Relaxed structures: I4/mmm Ba2SnO4(001) on Pnma SrZrO3(010)

2 cells of Ba2SnO4(001) on 1 of SrZrO3(010), with [110] along [001]; the film is strained by −0.6% and −1.3% in the plane and +0.9% along its normal. The learned potential PET-MAD placed the film on the substrate, for up to three pairs of terminations. DFT then relaxed up to 6 Å on each side of the interface, with the rest of the substrate held and the rest of the film rigid, and the same atoms of each slab alone.

The interface (12 Ba, 54 O, 6 Sn, 10 Sr and 10 Zr atoms), relaxed in r2SCAN+rVV10:
92
Lattice="5.782 0 0 0 5.8258 0 0 0 51.2" pbc="T T F"
O 3.272 2.736 6.577
O 5.402 5.648 6.576
Sr 3.007 0.238 6.721
Sr 5.671 3.154 6.726
O 1.163 1.737 8.324
O 1.73 4.651 8.323
Zr 0.014 0.02 8.577
Zr 2.879 2.931 8.578
O 4.058 1.171 8.878
O 4.616 4.085 8.879
O 0.414 0.118 10.674
Sr 5.761 2.729 10.688
O 2.478 3.032 10.674
Sr 2.914 5.641 10.687
O 4.118 1.238 12.399
O 4.555 4.151 12.399
Zr 0 0 12.712
Zr 2.891 2.913 12.712
O 1.227 1.675 13.025
O 1.664 4.588 13.025
Sr 2.855 0.178 14.763
O 3.312 2.806 14.763
Sr 0.036 3.091 14.763
O 5.361 5.718 14.763
O 1.227 1.675 16.501
O 1.664 4.588 16.501
Zr 0 0 16.814
Zr 2.891 2.913 16.814
O 4.118 1.238 17.127
O 4.555 4.151 17.127
O 0.42 0.107 18.864
Sr 5.746 2.735 18.864
O 2.47 3.02 18.864
Sr 2.927 5.648 18.864
O 4.111 1.232 20.615
O 4.561 4.145 20.614
Zr 2.882 2.911 20.91
Zr 0.009 5.824 20.91
O 1.211 1.69 21.215
O 1.679 4.603 21.215
Sr 2.876 0.165 22.984
O 3.257 2.817 22.962
Sr 0.015 3.08 22.983
O 5.415 5.728 22.962
O 1.246 1.654 24.796
O 1.643 4.567 24.797
Zr 5.758 0.018 25.009
Zr 2.913 2.93 25.009
O 4.109 1.23 25.157
O 4.562 4.143 25.158
O 2.781 2.908 27.136
O 0.107 5.822 27.136
Ba 5.776 2.884 27.156
Ba 2.895 5.796 27.155
O 4.35 1.452 29.141
O 4.321 4.364 29.139
O 1.467 1.414 29.246
Sn 2.883 2.892 29.214
O 1.421 4.327 29.244
Sn 0.005 5.806 29.214
Ba 5.773 2.891 31.154
Ba 2.896 5.803 31.155
O 2.932 2.894 31.28
O 5.738 5.806 31.28
O 5.78 2.891 33.801
O 2.889 5.803 33.801
Ba 2.889 2.892 33.916
Ba 5.78 5.805 33.916
O 1.444 1.434 35.884
O 4.335 1.434 35.884
Sn 5.78 2.891 35.884
O 1.444 4.347 35.884
O 4.335 4.347 35.884
Sn 2.889 5.804 35.884
Ba 2.89 2.892 37.852
Ba 5.78 5.805 37.852
O 5.78 2.891 37.968
O 2.889 5.804 37.968
O 2.89 2.893 40.487
O 5.781 5.806 40.487
Ba 5.778 2.893 40.604
Ba 2.887 5.806 40.604
O 1.445 1.435 42.568
O 4.335 1.435 42.566
Sn 2.89 2.892 42.569
O 1.444 4.348 42.566
O 4.336 4.348 42.568
Sn 5.781 5.805 42.569
Ba 0.001 2.893 44.533
Ba 2.892 5.806 44.533
O 2.89 2.89 44.618
O 5.781 5.803 44.618

The strained slab of I4/mmm Ba2SnO4(001) alone (12 Ba, 24 O and 6 Sn atoms), relaxed in r2SCAN+rVV10:
42
Lattice="5.782 0 0 0 5.8258 0 0 0 30.72" pbc="T T F"
O 2.888 2.893 6.62
O 5.779 5.806 6.62
Ba 5.779 2.894 6.72
Ba 2.888 5.807 6.72
O 1.442 1.437 8.674
O 4.333 1.437 8.674
Sn 2.888 2.894 8.671
O 1.442 4.35 8.674
O 4.333 4.35 8.674
Sn 5.779 5.806 8.671
Ba 5.778 2.894 10.644
Ba 2.887 5.807 10.644
O 2.887 2.893 10.752
O 5.779 5.806 10.752
O 5.778 2.893 13.279
O 2.887 5.806 13.279
Ba 2.887 2.894 13.393
Ba 5.778 5.807 13.393
O 1.442 1.436 15.362
O 4.333 1.436 15.362
Sn 5.778 2.893 15.362
O 1.442 4.349 15.362
O 4.333 4.349 15.362
Sn 2.887 5.806 15.362
Ba 2.888 2.894 17.33
Ba 5.779 5.807 17.33
O 5.778 2.893 17.446
O 2.887 5.806 17.446
O 2.888 2.895 19.965
O 5.779 5.808 19.965
Ba 5.776 2.895 20.082
Ba 2.885 5.808 20.082
O 1.443 1.437 22.046
O 4.332 1.437 22.044
Sn 2.888 2.894 22.047
O 1.442 4.35 22.044
O 4.334 4.35 22.046
Sn 5.779 5.807 22.047
Ba -0.001 2.895 24.01
Ba 2.89 5.808 24.01
O 2.888 2.893 24.096
O 5.779 5.805 24.096

The interface (12 Ba, 54 O, 6 Sn, 10 Sr and 10 Zr atoms), relaxed in r2SCAN+rVV10:
92
Lattice="5.782 0 0 0 5.8258 0 0 0 51.84" pbc="T T F"
O 4.189 1.306 6.664
O 4.484 4.22 6.659
Zr 5.714 0.023 6.936
Zr 2.957 2.938 6.936
O 1.35 1.535 7.159
O 1.542 4.449 7.161
Sr 2.829 0.134 8.78
Sr 0.061 3.045 8.778
O 3.302 2.832 8.89
O 5.373 5.742 8.89
O 1.225 1.672 10.616
O 1.665 4.585 10.618
Zr 2.884 2.901 10.948
Zr 0.005 5.813 10.948
O 4.118 1.238 11.247
O 4.555 4.151 11.247
O 0.42 0.107 12.985
Sr 5.746 2.735 12.985
O 2.47 3.02 12.985
Sr 2.927 5.648 12.985
O 4.118 1.238 14.723
O 4.555 4.151 14.723
Zr 0 0 15.036
Zr 2.891 2.913 15.036
O 1.227 1.675 15.348
O 1.664 4.588 15.348
Sr 2.855 0.178 17.086
O 3.312 2.806 17.086
Sr 0.036 3.091 17.086
O 5.361 5.718 17.086
O 1.227 1.675 18.824
O 1.664 4.588 18.824
Zr 0 0 19.137
Zr 2.891 2.913 19.137
O 4.118 1.238 19.45
O 4.555 4.151 19.45
O 0.419 0.108 21.182
Sr 5.751 2.732 21.175
O 2.472 3.022 21.182
Sr 2.921 5.645 21.174
O 4.1 1.221 22.957
O 4.571 4.133 22.958
Zr 0.013 0.009 23.251
Zr 2.875 2.922 23.251
O 1.194 1.708 23.52
O 1.694 4.62 23.522
Sr 2.964 0.192 25.17
Sr 5.706 3.103 25.17
O 3.239 2.785 25.289
O 5.432 5.7 25.289
O 2.841 0.109 27.669
O 0.047 3.024 27.669
Ba 5.771 0.118 27.829
Ba 2.899 3.032 27.829
O 4.333 1.576 29.744
O 4.337 4.489 29.746
Sn 2.884 0.117 29.758
O 1.449 1.579 29.795
Sn 0.004 3.03 29.758
O 1.44 4.492 29.797
Ba 5.776 0.119 31.729
Ba 2.894 3.032 31.729
O 2.91 0.117 31.837
O 5.76 3.028 31.837
O 5.78 0.116 34.364
O 2.889 3.029 34.364
Ba 2.889 0.117 34.479
Ba 5.78 3.03 34.479
Sn 5.78 0.116 36.447
O 1.444 1.572 36.447
O 4.335 1.572 36.447
Sn 2.889 3.029 36.447
O 1.443 4.485 36.447
O 4.335 4.485 36.447
Ba 2.889 0.117 38.415
Ba 5.78 3.03 38.415
O 5.78 0.116 38.532
O 2.889 3.029 38.532
O 2.89 0.118 41.05
O 5.781 3.031 41.05
Ba 5.778 0.118 41.168
Ba 2.887 3.031 41.168
Sn 2.89 0.117 43.132
O 1.443 1.573 43.13
O 4.335 1.573 43.131
Sn 5.781 3.03 43.132
O 1.444 4.486 43.131
O 4.334 4.486 43.13
Ba 0.001 0.118 45.096
Ba 2.892 3.031 45.096
O 2.89 0.116 45.182
O 5.781 3.028 45.182
